Relaxed surfaces of V2O5 (P21/c)

Miller indices refer to the conventional cell with roughly a = 7.6 Å, b = 7.4 Å, c = 8.0 Å, beta = 122.0°. A slab's termination, or an adsorbate's site, needn't be the most stable one. Unless it was free, the lattice is the bulk crystal's, which may come from another functional.

A (11-1) slab (60 O and 24 V atoms), relaxed in r2SCAN:
84
Lattice="7.5589 0 0 3.3828 9.983 0 0 0 29.2271" pbc="T T F"
O 8.127 4.338 6.582
O 2.882 3.313 7.544
O 9.079 9.074 7.719
O 4.46 7.876 7.837
V 8.868 3.989 7.915
O 4.555 1.373 8.599
O 7.971 2.715 8.814
V 3.947 2.886 8.908
O 9.214 5.473 8.854
O 6.655 9.156 8.859
O 5.213 4.017 9.006
V 8.422 9.548 9.046
V 5.449 7.903 9.065
O 6.231 6.315 9.242
O 6.474 0.493 9.951
O 8.603 8.016 10.121
V 7.396 1.889 10.258
O 3.117 2.872 10.376
V 6.103 4.931 10.386
V 8.952 6.367 10.352
O 4.488 8.101 10.539
O 6.506 3.115 11.009
O 7.719 5.457 11.12
O 1.164 1.466 11.232
O 5.043 5.406 11.447
O 2.696 6.353 11.378
O 3.724 0.522 11.473
V 2.872 1.746 11.961
V 4.064 7.504 12.166
O 4.069 2.821 12.838
O 5.77 7.781 12.807
O 3.214 8.692 12.765
O 1.416 3.83 12.982
O 2.237 1.124 13.61
O 3.846 6.288 13.697
O 7.799 6.093 13.826
O 6.018 1.159 13.947
O 8.121 8.872 13.886
O 6.423 3.908 13.957
V 6.983 7.579 14.009
V 5.269 2.669 14.077
V 8.233 4.329 14.278
V 9.474 9.514 14.95
V 1.496 1.192 15.15
V 3.165 6.265 15.218
O 8.307 2.702 15.28
O 2.028 4.971 15.341
O 3.726 9.936 15.27
O 9.908 7.751 15.401
O 6.302 7.556 15.53
O 4.529 2.736 15.617
O 5.35 0.031 16.245
O 2.697 1.04 16.389
O 4.378 6.063 16.42
O 6.935 5.151 16.463
V 6.085 6.339 17.061
V 3.893 2.115 17.266
O 3.042 3.339 17.754
O 7.452 7.491 17.849
O 5.106 8.438 17.78
O 5.601 2.395 17.995
O 9.989 8.387 18.107
O 0.26 0.746 18.219
O 5.661 5.742 18.688
V 4.045 8.913 18.841
O 3.649 0.989 18.851
V 8.755 7.477 18.875
V 6.928 1.971 18.969
O 9.104 5.828 19.107
O 7.85 3.368 19.276
O 3.918 7.528 19.985
V 1.726 4.296 20.181
V 4.699 5.94 20.163
O 4.935 9.826 20.221
V 2.818 0.974 20.319
O 6.353 1.146 20.413
O 3.493 4.687 20.368
O 8.493 8.371 20.373
O 2.21 2.487 20.628
V 8.84 9.855 21.312
O 5.688 5.968 21.39
O 8.628 4.77 21.508
O 3.884 0.547 21.683
O 9.58 9.505 22.645

A (11-2) slab (80 O and 32 V atoms), relaxed in r2SCAN with the first 50 atoms held:
112
Lattice="10.5406 0 0 2.6586 10.1815 0 0 0 29.3976" pbc="T T F"
O 4.524 9.603 11.598
O 5.743 2.493 12.535
V 7.261 3.589 12.475
V 4.611 5.646 12.548
V 9.919 5.658 12.481
V 3.611 8.905 12.674
O 11.017 2.551 12.797
O 8.277 2.088 12.913
O 6.172 5.043 12.905
O 7.374 10.084 12.888
O 12.742 10.11 12.885
O 3.021 2.147 12.993
O 11.456 5.102 12.985
O 4.477 7.288 13.01
O 9.65 7.262 13.013
O 8.717 4.64 13.101
V 8.241 8.467 13.223
V 4.581 1.544 13.35
V 9.814 1.532 13.417
V 1.931 3.601 13.423
O 3.45 4.697 13.363
O 7.328 7.769 14.299
O 4.336 9.546 14.279
O 2.031 7.691 14.425
O 9.39 9.433 14.39
O 4.888 1.694 15.008
O 1.706 3.435 14.972
O 9.941 1.58 15.118
O 6.95 3.357 15.098
O 10.827 6.429 16.035
V 12.346 7.526 15.974
V 4.463 9.594 15.981
V 9.696 9.582 16.048
V 6.037 2.66 16.174
O 5.56 6.487 16.297
O 9.8 3.838 16.388
O 4.627 3.865 16.384
O 2.821 6.024 16.412
O 11.257 8.979 16.405
O 1.536 1.016 16.513
O 6.903 1.043 16.51
O 8.105 6.084 16.492
O 6 9.038 16.485
O 3.261 8.576 16.601
V 10.666 2.221 16.723
V 9.666 5.48 16.849
V 4.358 5.469 16.917
V 7.016 7.537 16.923
O 8.535 8.633 16.863
O 9.753 1.524 17.799
O 4.805 1.475 7.205
O 9.261 1.236 7.318
O 4.899 9.927 7.264
O 10.076 5.971 8.097
V 9.724 1.737 8.734
V 4.698 1.809 8.733
O 4.112 3.574 8.844
V 4.696 10.001 8.804
O 9.366 3.513 8.86
O 0.826 1.181 9.032
O 3.286 8.734 9.078
V 9.186 5.24 9.157
O 2.304 6.111 9.228
O 7.65 6.169 9.262
O 8.598 8.827 9.297
O 3.405 0.865 9.401
O 5.885 8.443 9.388
O 6.166 1.232 9.538
O 11.148 8.531 9.553
V 3.2 4.691 9.816
V 2.109 7.811 9.822
O 8.728 0.913 9.932
V 7.365 7.832 9.867
V 9.933 10.031 10.001
O 2.267 3.876 10.815
O 4.43 5.486 10.845
O 9.928 5.608 10.76
O 7.447 3.759 10.928
O 2.479 7.91 11.487
O 9.716 9.786 11.546
O 7.521 7.835 11.596
O 6.756 3.291 17.802
O 4.561 1.341 17.851
O 1.258 3.216 17.911
O 6.83 7.368 18.47
O 4.349 5.518 18.638
O 9.848 5.641 18.553
O 12.01 7.25 18.583
V 4.344 1.096 19.397
O 2.891 0.032 19.466
V 6.913 3.294 19.53
V 1.628 3.315 19.576
V 11.077 6.435 19.581
O 3.129 2.596 19.845
O 8.112 9.894 19.859
O 8.214 0.08 19.997
O 8.392 2.684 20.009
O 5.68 2.299 20.1
O 6.627 4.957 20.136
O 1.433 5.016 20.169
V 5.092 5.887 20.241
O 10.991 2.392 20.32
O 2.911 9.946 20.365
O 4.911 7.614 20.538
V 9.582 1.126 20.594
O 10.165 7.552 20.554
V 9.579 9.317 20.664
V 4.554 9.389 20.663
O 4.202 5.155 21.3
O 9.378 1.199 22.133
O 5.017 9.89 22.079
O 9.472 9.651 22.192

A (10-2) slab (60 O and 24 V atoms), relaxed in r2SCAN:
84
Lattice="7.3207 0 0 0 12.8759 0 0 0 27.4624" pbc="T T F"
O 3.694 4.674 7.265
O 7.287 11.112 7.265
O 1.548 0.068 8.453
O 1.75 3.251 8.52
V 2.75 4.785 8.509
O 2.113 6.506 8.453
O 1.91 9.689 8.52
V 0.91 11.223 8.509
O 6.204 5.026 8.902
O 4.777 11.464 8.902
V 1.96 1.615 9.212
V 1.7 8.053 9.212
O 3.705 1.517 9.478
O 7.276 7.955 9.478
O 3.777 4.698 9.908
O 7.204 11.135 9.908
V 5.572 4.889 10.321
V 5.409 11.326 10.321
O 1.326 1.626 10.669
O 5.681 3.032 10.69
O 2.335 8.064 10.669
O 5.3 9.47 10.69
O 5.734 0.227 10.84
O 5.247 6.665 10.84
V 4.76 1.625 10.866
V 6.221 8.063 10.866
O 7.218 5 11.338
O 3.763 11.438 11.338
O 3.756 1.683 12.216
O 7.225 8.121 12.216
O 1.922 3.539 12.642
O 1.739 9.977 12.642
V 0.867 4.902 12.709
V 2.793 11.34 12.709
O 4.77 4.684 12.843
O 1.753 6.358 12.844
O 6.211 11.122 12.843
O 1.907 12.796 12.844
V 2.052 1.759 13.127
V 1.608 8.197 13.127
O 0.192 1.763 13.425
O 3.468 8.201 13.425
O 7.129 4.747 14.037
O 3.852 11.185 14.037
V 5.269 4.751 14.336
V 5.712 11.189 14.336
O 5.567 0.153 14.619
O 2.551 1.826 14.62
O 5.414 6.591 14.619
O 1.11 8.264 14.62
V 6.453 1.608 14.753
O 5.399 2.972 14.821
V 4.528 8.046 14.753
O 5.582 9.41 14.821
O 3.565 4.827 15.246
O 0.095 11.265 15.246
O 0.103 1.51 16.125
O 3.558 7.948 16.125
V 2.56 4.885 16.596
O 1.587 6.284 16.622
V 1.1 11.323 16.596
O 2.074 12.722 16.622
O 1.64 3.478 16.773
O 5.995 4.884 16.793
O 2.02 9.916 16.773
O 4.986 11.322 16.793
V 1.748 1.622 17.142
V 1.912 8.06 17.142
O 3.543 1.813 17.554
O 0.117 8.251 17.554
O 3.615 4.993 17.984
O 0.045 11.431 17.984
V 5.36 4.895 18.251
V 5.621 11.333 18.251
O 1.116 1.485 18.56
O 2.544 7.923 18.56
O 5.571 3.26 18.942
O 5.411 9.698 18.942
O 5.208 0.004 19.009
V 4.571 1.726 18.954
O 5.773 6.442 19.009
V 6.41 8.164 18.954
O 3.626 1.836 20.198
O 0.034 8.274 20.198

A (100) slab (60 O and 24 V atoms), relaxed in r2SCAN:
84
Lattice="7.3207 0 0 0 7.9691 0 0 0 33.4291" pbc="T T F"
O 5.476 2.761 7.282
O 5.505 6.746 7.282
O 3.253 1.429 8.125
O 0.407 5.414 8.125
O 0.327 0.233 8.178
O 3.334 4.218 8.178
V 4.372 2.801 8.396
V 6.609 6.785 8.396
V 1.644 1.239 8.834
O 1.055 2.709 8.832
V 2.017 5.223 8.834
O 2.605 6.694 8.832
O 5.152 2.774 9.997
O 5.829 6.758 9.997
O 1.903 0.857 10.54
O 1.757 4.841 10.54
O 4.766 0.927 11.838
O 7.107 2.136 11.817
V 5.243 2.425 11.765
O 6.216 4.912 11.838
O 3.874 6.121 11.817
V 5.738 6.409 11.765
V 0.898 0.859 11.974
O 3.618 3.397 12.004
V 2.762 4.843 11.974
O 0.042 7.382 12.004
O 1.896 0.993 13.321
O 1.764 4.977 13.321
O 5.462 2.898 13.638
O 5.52 6.883 13.638
O 0.168 1.679 15.039
V 6.405 2.978 15.035
O 3.493 5.664 15.039
V 4.576 6.962 15.035
O 3.638 0.429 15.114
O 0.023 4.414 15.114
V 2.039 1.383 15.182
O 2.538 2.877 15.183
V 1.621 5.368 15.182
O 1.122 6.861 15.183
O 5.449 2.889 16.473
O 5.532 6.873 16.473
O 1.789 1.002 16.956
O 1.872 4.987 16.956
O 6.199 1.014 18.246
V 5.7 2.507 18.247
O 4.782 4.999 18.246
V 5.281 6.492 18.247
O 7.298 3.462 18.315
O 3.683 7.446 18.315
V 2.745 0.913 18.394
O 3.828 2.212 18.39
V 0.916 4.898 18.394
O 7.153 6.196 18.39
O 1.801 0.992 19.791
O 1.859 4.977 19.791
O 5.557 2.898 20.108
O 5.424 6.883 20.108
O 7.279 0.494 21.425
O 3.702 4.478 21.425
V 4.559 3.032 21.456
V 6.422 7.016 21.456
O 3.446 1.754 21.612
O 1.105 2.964 21.592
O 0.214 5.739 21.612
O 2.555 6.948 21.592
V 1.583 1.466 21.664
V 2.077 5.451 21.664
O 5.564 3.034 22.889
O 5.417 7.019 22.889
O 1.492 1.117 23.433
O 2.168 5.102 23.433
O 4.715 1.181 24.597
V 5.304 2.652 24.595
O 6.266 5.166 24.597
V 5.677 6.637 24.595
V 0.712 1.09 25.033
V 2.948 5.075 25.033
O 6.913 2.461 25.304
O 3.987 3.658 25.251
O 4.068 6.446 25.304
O 6.994 7.642 25.251
O 1.815 1.129 26.147
O 1.845 5.114 26.147
